Relaxed structures from a DFT study of gaseous Hf(NMe2)3; name: tris(dimethylamido)hafnium

They can include metastable forms and fragments. An ion may have rearranged or come apart. Learned potentials proposed many of the starting structures.

The neutral form of Hf(NMe2)3 (6 C, 18 H, 1 Hf and 3 N atoms, doublet), relaxed in ωB97X-D3(BJ):
28
pbc="F F F"
Hf 0.202 -0.032 0.435
C 2.613 1.227 -0.616
N 1.855 -0.005 -0.752
C 2.418 -0.914 -1.724
H 2.648 1.806 -1.561
H 3.655 1.041 -0.294
H 2.158 1.881 0.153
H 3.444 -1.229 -1.449
H 2.474 -0.455 -2.731
H 1.799 -1.821 -1.809
C -1.943 1.613 1.529
N -0.817 1.72 0.617
C -0.697 3.028 0.015
H -1.87 2.331 2.368
H -2.914 1.782 1.021
H -1.982 0.603 1.983
H 0.154 3.055 -0.684
H -1.605 3.301 -0.558
H -0.537 3.819 0.775
C -0.091 -2.932 0.333
N -0.912 -1.735 0.406
C -2.329 -2.018 0.401
H 0.984 -2.669 0.363
H -0.272 -3.613 1.186
H -0.264 -3.504 -0.601
H -2.63 -2.634 1.271
H -2.91 -1.082 0.434
H -2.635 -2.565 -0.513

The cation of Hf(NMe2)3 (6 C, 18 H, 1 Hf and 3 N atoms, charge +1, singlet), relaxed in ωB97X-D3(BJ):
28
pbc="F F F"
Hf 0.317 -0.05 0.682
C 2.531 1.2 -0.528
N 1.787 -0.055 -0.646
C 2.262 -0.912 -1.721
H 2.45 1.817 -1.44
H 3.598 1.017 -0.32
H 2.139 1.816 0.31
H 3.315 -1.2 -1.561
H 2.192 -0.394 -2.692
H 1.655 -1.826 -1.779
C -1.855 1.524 1.536
N -0.704 1.647 0.639
C -0.662 2.911 -0.079
H -1.848 2.311 2.309
H -2.813 1.575 0.99
H -1.841 0.549 2.068
H 0.206 2.94 -0.753
H -1.572 3.043 -0.689
H -0.592 3.762 0.62
C -0.033 -2.825 0.373
N -0.865 -1.625 0.473
C -2.287 -1.891 0.323
H 1.041 -2.574 0.504
H -0.289 -3.558 1.156
H -0.128 -3.314 -0.612
H -2.647 -2.574 1.112
H -2.861 -0.956 0.382
H -2.495 -2.358 -0.655

The anion of Hf(NMe2)3 (6 C, 18 H, 1 Hf and 3 N atoms, charge -1, singlet), relaxed in ωB97X-D3(BJ):
28
pbc="F F F"
Hf 0.011 0 -0.013
C 2.761 1.3 -0.679
N 1.893 0.167 -0.87
C 2.47 -0.842 -1.719
H 2.985 1.827 -1.635
H 3.736 1.016 -0.227
H 2.298 2.032 0.005
H 3.406 -1.271 -1.293
H 2.72 -0.453 -2.731
H 1.759 -1.674 -1.869
C -2.021 1.68 1.631
N -1.015 1.696 0.6
C -0.801 3.008 0.048
H -1.768 2.353 2.48
H -3.021 1.993 1.253
H -2.124 0.665 2.054
H -0.052 2.969 -0.762
H -1.725 3.439 -0.396
H -0.435 3.734 0.811
C -0.124 -3.094 0.372
N -0.861 -1.862 0.257
C -2.286 -2.052 0.349
H 0.962 -2.9 0.333
H -0.319 -3.617 1.334
H -0.369 -3.812 -0.445
H -2.594 -2.472 1.334
H -2.812 -1.09 0.215
H -2.674 -2.738 -0.435
